Relaxed structures: R-3m Ca2PI(10-11) on C2/c CaAl4O7(11-1)

4 cells of Ca2PI(10-11) on 2 of CaAl4O7(11-1), with [01-1-1] along [1-10]; the film is strained by +0.5% and −0.2% in the plane and +0.1% along its normal. The learned potential PET-MAD placed the film on the substrate, for up to three pairs of terminations. DFT then relaxed up to 6 Å on each side of the interface, with the rest of the substrate held and the rest of the film rigid, and the same atoms of each slab alone.

The interface (64 Al, 56 Ca, 20 I, 112 O and 20 P atoms), relaxed in r2SCAN+rVV10:
272
Lattice="7.7944 0 0 -2.9457 16.5136 0 0 0 50.4" pbc="T T F"
O -0.785 6.579 6.823
O -2.258 14.836 6.823
Ca 6.793 4.401 7.334
Ca 5.32 12.658 7.334
Ca 0.949 7.727 7.432
Ca -0.524 15.984 7.432
O 1.423 4.247 7.472
O -0.05 12.504 7.472
O 5.956 0.109 7.586
O 4.484 8.366 7.586
O 4.483 2.694 7.711
O 3.01 10.951 7.711
Al 2.758 3.06 7.947
Al 5.707 7.156 7.886
Al 1.285 11.317 7.947
Al 4.234 15.413 7.886
O 1.884 1.559 8.06
O 0.411 9.816 8.06
O 5.058 5.545 8.242
O 3.586 13.801 8.242
Al 5.45 1.45 8.565
Al 3.977 9.706 8.565
Al 1.427 4.997 9.079
Al -0.045 13.254 9.079
O 7.008 2.256 9.223
O 1.77 6.695 9.232
O -1.093 7.832 9.232
O 5.536 10.513 9.223
O 0.297 14.952 9.232
O -2.566 16.089 9.232
Al 0.734 1.274 9.358
Al -0.739 9.531 9.358
O 2.811 3.996 9.524
O 1.338 12.253 9.524
Al 4.334 4.877 9.63
Al 2.861 13.134 9.63
O -0.057 4.803 9.948
O -1.529 13.06 9.948
O 4.642 0.852 10.004
O 3.169 9.109 10.004
Al 2.773 7.487 10.439
Al 1.3 15.744 10.439
Al 6.846 3.452 10.594
O 5.152 3.726 10.618
Al 5.373 11.709 10.594
O 3.679 11.983 10.618
O 4.04 6.265 10.726
O 2.567 14.522 10.726
O 1.454 1.611 10.925
O -0.018 9.867 10.925
Ca -0.333 6.915 11.194
Ca -1.806 15.172 11.194
Ca 3.673 2.213 11.639
Ca 2.2 10.47 11.639
O 1.837 7.599 11.926
O 0.364 15.856 11.926
O -0.519 2.957 12.251
Al 4.377 5.556 12.305
O -1.992 11.213 12.251
Al 2.904 13.813 12.305
Al 0.701 1.672 12.51
O 6.117 5.414 12.469
Al -0.772 9.929 12.51
O 4.644 13.671 12.469
O 3.334 4.252 12.729
O 1.862 12.508 12.729
O 0.119 0.062 12.779
O -1.353 8.319 12.779
Al 6.933 4.234 13.478
O 4.054 6.855 13.514
Al 2.537 7.807 13.526
Al 5.46 12.491 13.478
O 2.581 15.112 13.514
Al 1.064 16.064 13.526
O 4.503 1.224 13.75
O 1.721 2.277 13.791
O 3.031 9.481 13.75
O 0.248 10.534 13.791
Al 2.214 3.951 14.015
O 0.697 4.902 14.027
Al 0.741 12.208 14.015
O -0.776 13.159 14.027
Al 5.613 7.524 14.064
Al 4.14 15.781 14.064
O 6.105 3.439 14.763
O 1.417 7.506 14.812
O 4.632 11.695 14.763
O -0.056 15.763 14.812
Al 5.523 1.829 15.031
Al 4.051 10.086 15.031
O 6.429 6.344 15.072
O 4.956 14.601 15.072
Al 0.374 6.202 15.237
Al -1.099 14.458 15.237
O 6.743 0.544 15.291
O 5.27 8.801 15.291
O 2.892 4.173 15.609
O 1.42 12.429 15.609
Ca 2.464 1.313 15.807
Ca 0.991 9.57 15.807
Ca 5.044 4.79 16.337
Ca 3.571 13.047 16.337
O 4.615 1.931 16.535
O 3.143 10.188 16.535
O 0.765 5.559 16.853
Al 5.661 8.159 16.907
O -0.708 13.816 16.853
Al 4.188 16.416 16.907
Al 1.985 4.274 17.113
O -0.394 8.016 17.072
Al 0.512 12.531 17.113
O -1.866 16.273 17.072
O 4.618 6.854 17.332
O 3.145 15.111 17.332
O 1.403 2.665 17.381
O -0.07 10.922 17.381
O 6.811 1.201 18.117
Al 5.294 2.153 18.129
Al 0.423 6.837 18.08
O 5.338 9.458 18.117
Al 3.821 10.409 18.129
Al -1.05 15.093 18.08
O 5.787 3.827 18.353
O 3.005 4.879 18.394
O 4.314 12.084 18.353
O 1.532 13.136 18.394
Al 3.498 6.554 18.618
O 1.981 7.505 18.63
Al 2.025 14.81 18.618
O 0.508 15.762 18.63
Al 0.575 1.87 18.666
Al -0.898 10.126 18.666
O -1.922 14.316 19.344
O -0.396 6.046 19.368
O 2.706 10.087 19.403
O 4.255 1.768 19.491
Al 6.836 4.435 19.642
Al 5.327 12.705 19.636
O 1.407 0.71 19.673
O -0.108 8.912 19.654
Al 1.633 8.808 19.807
O 0.266 3.157 19.915
O -1.27 11.384 19.916
Al 3.126 0.511 19.961
O 4.231 6.785 20.19
O 2.714 15.046 20.157
Ca 3.84 3.926 20.372
Ca 2.337 12.128 20.377
Ca 4.735 15.823 20.773
Ca 6.427 7.387 20.991
O 6.002 4.577 21.19
O 4.465 12.733 21.166
O 2.044 8.119 21.396
O 2.494 2.369 21.585
Al 0.731 2.612 21.561
O 0.882 10.581 21.572
Al -0.826 10.873 21.556
O 0.378 16.126 21.563
Al 3.269 6.849 21.652
Al 1.846 15.068 21.656
O 1.367 13.436 21.93
O 7.496 1.322 22.049
O 2.775 5.229 21.951
O 6.088 9.531 22.257
O -2.066 14.883 22.52
Al 1.712 9.429 22.557
Al 5.225 13.217 22.674
O 0.45 3.886 22.823
Al 6.73 4.885 22.768
O 3.276 10.287 22.814
O -1.054 12.163 22.78
O 2.913 15.785 22.753
O -0.43 6.508 22.919
O 4.279 7.522 22.934
Al 3.214 1.887 23.084
Al 4.633 9.196 23.081
Al -0.622 15.65 23.088
Al 6.313 0.83 23.194
Al 0.492 12.937 23.328
Al 1.971 4.672 23.394
O 4.971 1.951 23.522
O 2.395 0.649 23.944
O 5.513 4.703 23.998
O 1.011 8.751 23.963
O 2.961 3.345 24.145
Al 3.09 11.582 24.081
O 4.289 12.783 24.069
O -0.045 14.369 24.141
O 1.387 11.742 24.239
Al 0.462 7.099 24.368
O 1.895 6.019 24.497
Al 4.732 3.348 24.711
Ca -0.369 10.249 24.934
Ca 4.35 6.41 25.005
I 7.331 0.332 25.583
I 4.241 9.763 25.708
Ca -1.299 14.137 26.029
Ca 2.417 1.559 26.088
P -0.937 7.449 26.263
P 4.655 3.443 26.976
P -0.522 11.722 27.244
P 0.458 15.861 27.32
Ca 6.861 5.125 27.903
Ca 5.511 0.913 28.116
Ca 0.345 9.243 28.203
Ca 1.471 13.418 28.209
I 0.748 2.478 28.875
I 2.102 6.545 28.885
I 4.387 14.734 28.954
I 3.184 10.653 29.125
Ca 3.714 3.795 29.678
Ca -1.643 12.046 29.757
Ca 4.865 7.945 29.887
Ca -0.488 16.164 29.864
P 5.861 5.434 30.637
P 4.625 1.33 30.786
P -0.777 9.493 30.771
P 0.468 13.659 30.841
Ca 6.76 2.904 31.748
Ca 0.178 7.032 31.748
Ca 1.39 11.161 31.748
Ca 2.602 15.289 31.748
I 0.719 0.167 32.593
I 1.931 4.296 32.593
I 3.143 8.424 32.593
I 4.355 12.553 32.593
Ca 3.685 1.561 33.436
Ca 4.898 5.69 33.436
Ca -1.685 9.818 33.436
Ca -0.472 13.946 33.436
P 5.821 3.179 34.425
P -0.761 7.307 34.425
P 0.451 11.436 34.425
P 1.663 15.564 34.425
Ca 6.745 0.67 35.413
Ca 0.162 4.798 35.413
Ca 1.375 8.927 35.413
Ca 2.587 13.055 35.413
I 1.915 2.062 36.259
I 3.127 6.191 36.259
I 4.339 10.319 36.259
I -2.243 14.447 36.259
Ca 4.882 3.456 37.102
Ca 6.094 7.584 37.102
Ca -0.488 11.713 37.102
Ca 0.724 15.841 37.102
P 5.774 0.934 38.104
P -0.766 5.085 38.062
P 0.404 9.191 38.104
P 1.659 13.342 38.062
Ca 0.116 2.555 39.018
Ca 2.54 10.812 39.018
Ca 1.38 6.7 39.071
Ca 3.804 14.957 39.071
I 3.15 3.964 39.908
I 4.338 8.055 39.911
I 5.575 12.221 39.908
I -1.032 16.311 39.911
Ca 6.156 5.38 40.715
Ca 0.786 13.637 40.715
Ca 4.808 1.176 40.874
Ca -0.562 9.433 40.874
P 6.926 2.864 41.652
P 1.556 11.121 41.652
P 0.559 6.913 41.784
P 2.984 15.17 41.784
Ca 0.109 0.49 42.51
Ca 1.262 4.312 42.493
Ca 2.533 8.747 42.51
Ca 3.686 12.569 42.493
I 2.819 1.756 43.61
I 5.243 10.013 43.61

The strained slab of R-3m Ca2PI(10-11) alone (40 Ca, 20 I and 20 P atoms), relaxed in r2SCAN+rVV10:
80
Lattice="7.7944 0 0 -2.9457 16.5136 0 0 0 32" pbc="T T F"
I 7.598 0.463 6.823
I 2.226 8.718 6.824
Ca 2.513 1.728 7.905
Ca 3.783 6.161 7.926
Ca 4.937 9.985 7.905
Ca -1.587 14.418 7.926
P 4.489 3.558 8.633
P -0.881 11.815 8.633
P 5.915 7.61 8.761
P 0.544 15.868 8.761
Ca 5.611 1.04 9.537
Ca 0.24 9.298 9.536
Ca 6.686 5.093 9.697
Ca 1.316 13.35 9.697
I 0.711 2.423 10.504
I 1.898 6.506 10.512
I 3.135 10.68 10.504
I 4.322 14.763 10.512
Ca 3.672 3.772 11.35
Ca 4.937 7.918 11.4
Ca -1.698 12.029 11.35
Ca -0.433 16.174 11.4
P 4.647 1.28 12.313
P -0.722 9.537 12.314
P 5.82 5.388 12.355
P 0.449 13.645 12.355
Ca 6.755 2.888 13.315
Ca 0.173 7.016 13.315
Ca 1.385 11.145 13.315
Ca 2.597 15.273 13.315
I 0.713 0.152 14.16
I 1.925 4.28 14.16
I 3.137 8.409 14.16
I 4.35 12.537 14.16
Ca 3.68 1.546 15.003
Ca 4.892 5.674 15.003
Ca -1.69 9.802 15.003
Ca -0.478 13.931 15.003
P 5.816 3.163 15.992
P -0.767 7.292 15.992
P 0.445 11.42 15.992
P 1.658 15.549 15.992
Ca 6.739 0.654 16.98
Ca 0.157 4.783 16.98
Ca 1.369 8.911 16.98
Ca 2.581 13.04 16.98
I 1.91 2.046 17.826
I 3.122 6.175 17.826
I 4.334 10.303 17.826
I -2.248 14.432 17.826
Ca 4.877 3.44 18.669
Ca 6.089 7.569 18.669
Ca -0.494 11.697 18.669
Ca 0.719 15.825 18.669
P -0.771 5.07 19.629
P 1.653 13.326 19.629
P 5.769 0.919 19.672
P 0.399 9.176 19.672
Ca 0.111 2.539 20.585
Ca 1.374 6.685 20.638
Ca 2.535 10.796 20.585
Ca 3.799 14.942 20.638
I 3.145 3.948 21.475
I 4.333 8.039 21.478
I 5.569 12.205 21.475
I -1.038 16.296 21.478
Ca 6.151 5.365 22.282
Ca 0.781 13.621 22.282
Ca 4.802 1.161 22.441
Ca -0.568 9.418 22.441
P 6.921 2.849 23.219
P 1.551 11.105 23.219
P 0.554 6.897 23.351
P 2.978 15.154 23.351
Ca 0.104 0.475 24.077
Ca 1.256 4.296 24.06
Ca 2.528 8.731 24.077
Ca 3.681 12.553 24.06
I 2.813 1.74 25.177
I 5.238 9.997 25.177

The interface (64 Al, 56 Ca, 20 I, 112 O and 20 P atoms), relaxed in r2SCAN+rVV10:
272
Lattice="7.7944 0 0 -2.9457 16.5136 0 0 0 50.4" pbc="T T F"
O 1.277 4.277 7.019
O -0.196 12.534 7.019
Ca 6.78 3.909 7.213
Ca 5.308 12.166 7.213
O 5.773 0.108 7.32
O 4.3 8.364 7.32
O 4.442 2.795 7.452
Al 2.629 3.073 7.535
O 2.969 11.052 7.452
Al 1.156 11.33 7.535
O 1.761 1.622 7.665
O 0.289 9.879 7.665
O 5.203 5.51 7.819
O 3.73 13.767 7.819
Al 5.303 7.218 8.026
Al 3.83 15.475 8.026
Al 5.264 1.45 8.289
Al 3.791 9.707 8.289
Al 1.33 5.114 8.591
Al -0.143 13.37 8.591
O 6.93 2.191 8.855
O 5.457 10.448 8.855
Al 0.748 1.224 8.97
O 2.729 4.112 9.031
O 1.564 6.747 9
O -1.252 7.814 9.018
Al -0.725 9.48 8.97
O 1.256 12.369 9.031
O 0.091 15.003 9
O -2.725 16.071 9.018
Al 4.316 4.798 9.172
Al 2.843 13.055 9.172
O -0.164 4.726 9.431
O -1.637 12.983 9.431
O 4.625 0.835 9.77
O 3.152 9.091 9.77
Al 2.687 7.456 10.078
Al 1.214 15.713 10.078
Al 6.808 3.41 10.215
O 5.104 3.694 10.231
O 4.064 6.261 10.248
Al 5.335 11.667 10.215
O 3.631 11.95 10.231
O 2.591 14.518 10.248
O 1.458 1.602 10.543
O -0.015 9.859 10.543
Ca -0.274 6.87 10.816
Ca -1.746 15.127 10.816
Ca 3.638 2.191 11.319
Ca 2.165 10.448 11.319
O 1.815 7.55 11.591
O 0.342 15.807 11.591
O -0.499 2.969 11.849
O -1.972 11.226 11.849
Al 4.383 5.557 11.905
Al 2.911 13.814 11.905
Al 0.701 1.672 12.121
O 6.117 5.414 12.079
Al -0.772 9.929 12.121
O 4.644 13.671 12.079
O 3.334 4.252 12.339
O 1.862 12.508 12.339
O 0.119 0.062 12.389
O -1.353 8.319 12.389
Al 6.933 4.234 13.088
O 4.054 6.855 13.125
Al 2.537 7.807 13.136
Al 5.46 12.491 13.088
O 2.581 15.112 13.125
Al 1.064 16.064 13.136
O 4.503 1.224 13.36
O 1.721 2.277 13.402
O 3.031 9.481 13.36
O 0.248 10.534 13.402
Al 2.214 3.951 13.626
O 0.697 4.902 13.637
Al 0.741 12.208 13.626
O -0.776 13.159 13.637
Al 5.613 7.524 13.674
Al 4.14 15.781 13.674
O 6.105 3.439 14.373
O 1.417 7.506 14.423
O 4.632 11.695 14.373
O -0.056 15.763 14.423
Al 5.523 1.829 14.642
Al 4.051 10.086 14.642
O 6.429 6.344 14.683
O 4.956 14.601 14.683
Al 0.374 6.202 14.847
Al -1.099 14.458 14.847
O 6.743 0.544 14.901
O 5.27 8.801 14.901
O 2.892 4.173 15.219
O 1.42 12.429 15.219
Ca 2.464 1.313 15.417
Ca 0.991 9.57 15.417
Ca 5.044 4.79 15.947
Ca 3.571 13.047 15.947
O 4.615 1.931 16.146
O 3.143 10.188 16.146
O 0.765 5.559 16.463
Al 5.661 8.159 16.517
O -0.708 13.816 16.463
Al 4.188 16.416 16.517
Al 1.985 4.274 16.723
O -0.394 8.016 16.682
Al 0.512 12.531 16.723
O -1.866 16.273 16.682
O 4.618 6.854 16.942
O 3.145 15.111 16.942
O 1.403 2.665 16.991
O -0.07 10.922 16.991
O 6.811 1.201 17.727
Al 5.294 2.153 17.739
Al 0.423 6.837 17.691
O 5.338 9.458 17.727
Al 3.821 10.409 17.739
Al -1.05 15.093 17.691
O 5.787 3.827 17.963
O 3.005 4.879 18.004
O 4.314 12.084 17.963
O 1.532 13.136 18.004
Al 3.498 6.554 18.228
O 1.981 7.505 18.24
Al 2.025 14.81 18.228
O 0.508 15.762 18.24
Al 0.575 1.87 18.276
Al -0.898 10.126 18.276
O 4.173 1.852 19.025
O -0.406 6.041 18.976
O 2.701 10.109 19.025
O -1.879 14.298 18.976
Al 5.344 12.701 19.244
O 1.405 0.73 19.323
Al 6.813 4.437 19.266
O -0.101 8.971 19.314
Al 1.638 8.799 19.421
Al 3.147 0.544 19.452
O 0.265 3.156 19.518
O -1.277 11.373 19.538
O 4.163 6.693 19.805
O 2.807 15.032 19.754
Ca 2.385 12.149 19.993
Ca 3.793 3.968 20.092
Ca 6.276 7.416 20.631
Ca 4.881 15.733 20.587
O 5.988 4.519 20.833
O 4.53 12.755 20.796
O 1.912 8.093 21.036
O 0.682 16.392 21.033
Al 0.779 2.574 21.112
Al -0.853 10.838 21.17
Al 3.237 6.894 21.28
O 0.866 10.707 21.343
Al 1.923 15.113 21.263
O 2.504 2.326 21.362
O 1.334 13.493 21.444
O 2.711 5.324 21.734
O -0.149 1.282 21.799
O -1.64 9.524 21.967
Al 1.631 9.403 22.219
Al 3.421 1.138 22.273
O 4.41 7.561 22.315
O 3.245 10.118 22.271
O 0.5 3.827 22.389
Al 6.745 4.822 22.406
Al 5.237 13.138 22.354
O -1.867 14.73 22.352
O 2.991 15.791 22.422
O -0.674 6.549 22.522
O -1.036 12.085 22.498
Al 4.659 9.158 22.798
Al 0.669 12.698 22.812
Al 6.356 0.869 22.939
O 4.848 1.864 23.014
Al 1.938 4.715 23.151
O 2.527 0.361 23.559
Al 3.373 11.252 23.637
O 4.087 12.786 23.585
O 0.884 8.744 23.695
Al -0.826 15.201 23.651
O 5.886 4.311 23.833
O 1.637 11.598 23.883
Ca 1.138 1.991 23.975
O 2.883 3.509 24.032
Al 0.119 7.128 23.984
O 0.388 14.014 23.954
Al 4.611 3.207 24.29
O 0.935 5.586 24.304
O 4.616 10.121 24.336
Ca -0.89 10.476 24.379
O 7.028 1.222 24.494
I 3.617 6.886 25.301
Ca 1.937 13.449 25.467
Ca -0.673 4.808 25.696
I -2.545 14.771 25.672
Ca 1.645 9.082 25.993
Ca 6.243 0.581 26.346
P -0.703 7.559 26.355
P 5.08 3.129 26.754
P 0.243 11.39 26.892
P 1.207 15.555 27.123
Ca 5.925 9.805 27.79
Ca 4.317 5.653 27.877
Ca 3.192 1.424 28.033
Ca -0.759 13.809 27.962
I 1.414 4.236 28.443
I 4.079 12.439 28.725
I 2.903 8.444 28.888
I 0.326 0.258 28.957
Ca -0.128 7.019 29.311
Ca 6.326 2.901 29.455
Ca 1.124 11.137 29.568
Ca 2.282 15.19 29.631
P 5.529 5.403 30.442
P -1.013 9.447 30.495
P 4.318 1.27 30.59
P 0.162 13.603 30.627
Ca 3.413 3.749 31.537
Ca 4.625 7.877 31.537
Ca -1.958 12.005 31.537
Ca -0.745 16.134 31.537
I 0.448 2.356 32.382
I 1.66 6.485 32.382
I 2.872 10.613 32.382
I 4.084 14.742 32.382
Ca 5.275 0.963 33.225
Ca 6.487 5.091 33.225
Ca -0.095 9.22 33.225
Ca 1.117 13.348 33.225
P 4.352 3.473 34.214
P 5.564 7.602 34.214
P -1.018 11.73 34.214
P 0.194 15.859 34.214
Ca 2.216 1.854 35.202
Ca 3.428 5.982 35.202
Ca 4.64 10.111 35.202
Ca -1.942 14.239 35.202
I 7.046 0.462 36.048
I 0.463 4.59 36.048
I 1.676 8.719 36.048
I 2.888 12.847 36.048
Ca 5.291 3.196 36.891
Ca -1.291 7.325 36.891
Ca -0.079 11.453 36.891
Ca 1.133 15.582 36.891
P 3.144 1.567 37.851
P 4.398 5.718 37.894
P 5.569 9.824 37.851
P -0.972 13.975 37.894
Ca 2.262 4.098 38.807
Ca 4.687 12.354 38.807
Ca 3.423 8.209 38.86
Ca -1.947 16.465 38.86
I 7.023 2.688 39.697
I 0.465 6.854 39.7
I 1.653 10.945 39.697
I 2.889 15.111 39.7
Ca 4.016 1.272 40.505
Ca -1.354 9.529 40.505
Ca 5.365 5.476 40.663
Ca -0.005 13.733 40.663
P 3.246 3.788 41.441
P -2.124 12.045 41.441
P 4.244 7.996 41.573
P -1.127 16.253 41.573
Ca 1.117 2.341 42.282
Ca 2.269 6.162 42.299
Ca 3.541 10.597 42.282
Ca 4.694 14.419 42.299
I -0.44 4.896 43.399
I 1.984 13.153 43.399

The interface (64 Al, 56 Ca, 20 I, 112 O and 20 P atoms), relaxed in r2SCAN+rVV10:
272
Lattice="7.7944 0 0 -2.9457 16.5136 0 0 0 50.4" pbc="T T F"
O 6.026 0.185 6.895
O 4.553 8.442 6.895
O 4.657 2.745 7.137
O 3.184 11.002 7.137
O 1.674 1.76 7.25
O 0.202 10.016 7.25
Al 2.997 2.747 7.259
Al 1.524 11.004 7.259
O 5.372 5.603 7.412
O 3.899 13.859 7.412
Al 5.573 7.266 7.514
Al 4.101 15.522 7.514
Al 5.597 1.502 7.914
Al 4.124 9.759 7.914
O 2.724 4.308 8.044
O 1.252 12.564 8.044
Al 1.361 5.25 8.527
O 1.58 6.902 8.539
Al -0.112 13.506 8.527
O 0.107 15.159 8.539
Al 4.402 4.862 8.592
Al 2.929 13.119 8.592
Al 0.794 1.302 8.661
O 7.06 2.226 8.671
O -1.127 7.874 8.673
Al -0.678 9.559 8.661
O 5.587 10.482 8.671
O -2.6 16.131 8.673
O 4.705 0.909 9.315
O 3.232 9.165 9.315
O 0.05 4.788 9.453
O -1.423 13.045 9.453
Al 2.745 7.548 9.64
Al 1.272 15.805 9.64
O 5.044 3.791 9.804
O 3.957 6.208 9.816
O 3.571 12.048 9.804
O 2.484 14.464 9.816
Al 6.768 3.491 9.861
Al 5.295 11.748 9.861
O 1.581 1.663 10.2
O 0.108 9.92 10.2
Ca -0.261 6.936 10.518
Ca -1.734 15.193 10.518
Ca 3.731 2.172 11.001
Ca 2.258 10.429 11.001
O 1.866 7.63 11.164
O 0.393 15.887 11.164
O 7.223 2.93 11.491
Al 4.371 5.55 11.461
O 5.75 11.187 11.491
Al 2.898 13.807 11.461
Al 0.689 1.679 11.726
O 6.109 5.432 11.711
Al -0.783 9.936 11.726
O 4.636 13.689 11.711
O 3.279 4.287 11.915
O 1.806 12.544 11.915
O 0.119 0.062 11.999
O -1.353 8.319 11.999
Al 6.933 4.234 12.698
O 4.054 6.855 12.735
Al 2.537 7.807 12.746
Al 5.46 12.491 12.698
O 2.581 15.112 12.735
Al 1.064 16.064 12.746
O 4.503 1.224 12.97
O 1.721 2.277 13.012
O 3.031 9.481 12.97
O 0.248 10.534 13.012
Al 2.214 3.951 13.236
O 0.697 4.902 13.248
Al 0.741 12.208 13.236
O -0.776 13.159 13.248
Al 5.613 7.524 13.284
Al 4.14 15.781 13.284
O 6.105 3.439 13.983
O 1.417 7.506 14.033
O 4.632 11.695 13.983
O -0.056 15.763 14.033
Al 5.523 1.829 14.252
O 6.429 6.344 14.293
Al 4.051 10.086 14.252
O 4.956 14.601 14.293
O 6.743 0.544 14.511
Al 0.374 6.202 14.457
O 5.27 8.801 14.511
Al -1.099 14.458 14.457
O 2.892 4.173 14.829
O 1.42 12.429 14.829
Ca 2.464 1.313 15.027
Ca 0.991 9.57 15.027
Ca 5.044 4.79 15.557
Ca 3.571 13.047 15.557
O 4.615 1.931 15.756
O 3.143 10.188 15.756
O 0.765 5.559 16.073
Al 5.661 8.159 16.128
O -0.708 13.816 16.073
Al 4.188 16.416 16.128
Al 1.985 4.274 16.333
O -0.394 8.016 16.292
Al 0.512 12.531 16.333
O -1.866 16.273 16.292
O 1.403 2.665 16.602
O 4.618 6.854 16.552
O -0.07 10.922 16.602
O 3.145 15.111 16.552
O 6.811 1.201 17.337
Al 5.294 2.153 17.349
Al 0.423 6.837 17.301
O 5.338 9.458 17.337
Al 3.821 10.409 17.349
Al -1.05 15.093 17.301
O 5.787 3.827 17.573
O 3.005 4.879 17.614
O 4.314 12.084 17.573
O 1.532 13.136 17.614
Al 3.498 6.554 17.838
Al 2.025 14.81 17.838
Al 0.575 1.87 17.887
O 1.981 7.505 17.85
Al -0.898 10.126 17.887
O 0.508 15.762 17.85
O 4.173 1.852 18.635
O -0.406 6.041 18.586
O 2.701 10.109 18.635
O -1.879 14.298 18.586
O 1.391 0.69 18.895
Al 6.807 4.432 18.854
O -0.082 8.947 18.895
Al 5.334 12.689 18.854
Al 3.131 0.547 19.06
O 0.233 3.147 19.114
Al 1.658 8.804 19.06
O -1.24 11.404 19.114
O 4.245 6.705 19.408
O 2.701 15.038 19.413
Ca 2.262 12.153 19.595
Ca 3.804 3.932 19.663
Ca 4.819 15.714 20.118
Ca 6.387 7.324 20.301
O 4.389 12.773 20.315
O 6.028 4.544 20.461
O 2.136 8.151 20.636
Al 0.661 2.587 20.737
Al -0.816 10.742 20.722
O 0.562 16.386 20.674
O 0.931 10.575 20.802
Al 3.327 6.85 20.904
Al 1.759 15.066 20.891
O 2.37 2.298 20.971
O 2.694 5.251 21.147
O 1.18 13.467 21.169
O 7.425 1.312 21.323
O 6.014 9.418 21.262
Al 1.785 9.453 21.83
Al 3.209 1.1 21.944
O -1.198 12.044 21.917
Al 5.13 13.084 21.851
O -2.141 14.752 21.99
O 0.435 3.816 22.084
Al 6.629 4.702 22.128
O 4.429 7.413 22.12
O 2.802 15.674 22.121
O 3.348 10.151 22.392
Al 6.183 0.808 22.475
O -0.605 6.344 22.508
Al 4.807 9.091 22.48
Al 0.339 12.765 22.518
O 4.704 1.774 22.587
Al 2.027 4.642 22.619
O 1.032 8.624 23.1
O 3.949 12.884 23.104
O 2.327 0.363 23.272
O 5.474 4.31 23.383
O 1.202 11.49 23.369
Al 2.924 11.55 23.406
Al -1.234 15.227 23.41
Ca 0.798 2.005 23.624
O 2.77 3.406 23.612
Al 0.606 7.044 23.678
O -0.099 13.932 23.71
O 1.92 5.918 23.807
O 6.89 0.737 24.03
Al 4.46 2.972 23.974
O 5.319 9.115 24.13
Ca 5.54 6.663 24.232
Ca 3.521 15.027 24.259
Ca -0.306 9.779 24.466
O -2.132 15.169 24.927
O -0.212 7.488 25.16
Ca -1.174 13.271 25.712
I -0.035 3.776 25.775
Ca 2.706 4.935 25.786
I 3.229 12.047 25.956
Ca 2.086 0.259 26.069
Ca 4.525 9.299 26.216
P 4.12 2.381 26.338
P 4.725 6.602 26.952
P -0.947 10.675 27.031
P 0.521 14.771 27.23
Ca -0.424 7.828 27.44
Ca 5.782 4.178 27.898
Ca 5.204 0.126 28.076
Ca 1.095 12.235 28.272
I 0.326 1.248 28.79
I 1.348 5.463 28.937
I 2.696 9.561 28.963
I 4.018 13.82 29.055
Ca 5.71 10.928 29.657
Ca -0.867 15.073 29.69
Ca 3.047 2.755 29.776
Ca 4.319 6.914 29.754
P 5.223 4.317 30.647
P -1.244 8.422 30.623
P 4.101 0.306 30.672
P -0.039 12.596 30.765
Ca 6.231 1.839 31.678
Ca -0.351 5.967 31.678
Ca 0.861 10.096 31.678
Ca 2.073 14.224 31.678
I 1.401 3.231 32.523
I 2.614 7.359 32.523
I 3.826 11.488 32.523
I -2.757 15.616 32.523
Ca 3.156 0.496 33.366
Ca 4.368 4.625 33.366
Ca 5.581 8.753 33.366
Ca -1.002 12.882 33.366
P 5.292 2.114 34.355
P 6.504 6.242 34.355
P -0.078 10.371 34.355
P 1.134 14.499 34.355
Ca -0.367 3.733 35.343
Ca 0.845 7.862 35.343
Ca 2.057 11.99 35.343
Ca 3.27 16.119 35.343
I 1.386 0.997 36.189
I 2.598 5.126 36.189
I 3.81 9.254 36.189
I 5.022 13.383 36.189
Ca 4.353 2.391 37.032
Ca 5.565 6.519 37.032
Ca -1.018 10.648 37.032
Ca 0.195 14.776 37.032
P 6.457 3.998 38.035
P -0.083 8.149 37.992
P 1.087 12.255 38.035
P 2.341 16.405 37.992
Ca 0.799 5.618 38.948
Ca 3.223 13.875 38.948
Ca 7.433 1.507 39.001
Ca 2.062 9.764 39.001
I 2.597 2.861 39.841
I 3.833 7.027 39.838
I 5.021 11.118 39.841
I -1.537 15.284 39.838
Ca 4.415 0.187 40.646
Ca -0.955 8.444 40.646
Ca 5.491 4.24 40.804
Ca 0.121 12.497 40.804
P -0.185 5.928 41.582
P 2.239 14.185 41.582
P 6.612 1.72 41.714
P 1.242 9.977 41.714
Ca 0.792 3.554 42.44
Ca 1.944 7.375 42.423
Ca 3.216 11.81 42.44
Ca 4.369 15.632 42.423
I 3.502 4.82 43.54
I -1.869 13.076 43.54
